Relaxed structures from a DFT study of Pt2Si3 (P63/mmc)

They can include metastable forms and reference structures, such as a clean host or a free molecule. Learned potentials proposed many of the starting structures, and made any amorphous part.

A crystal (Pt2Si3), relaxed in rev-vdW-DF2:
{"group": "P6_3/mmc", "cell": {"a": 3.934, "c": 12.093}, "sites": [["Pt", "4f", "1/3", "2/3", 0.137], ["Si", "2b", 0, 0, 0.25], ["Si", "4f", "1/3", "2/3", 0.5655]]}
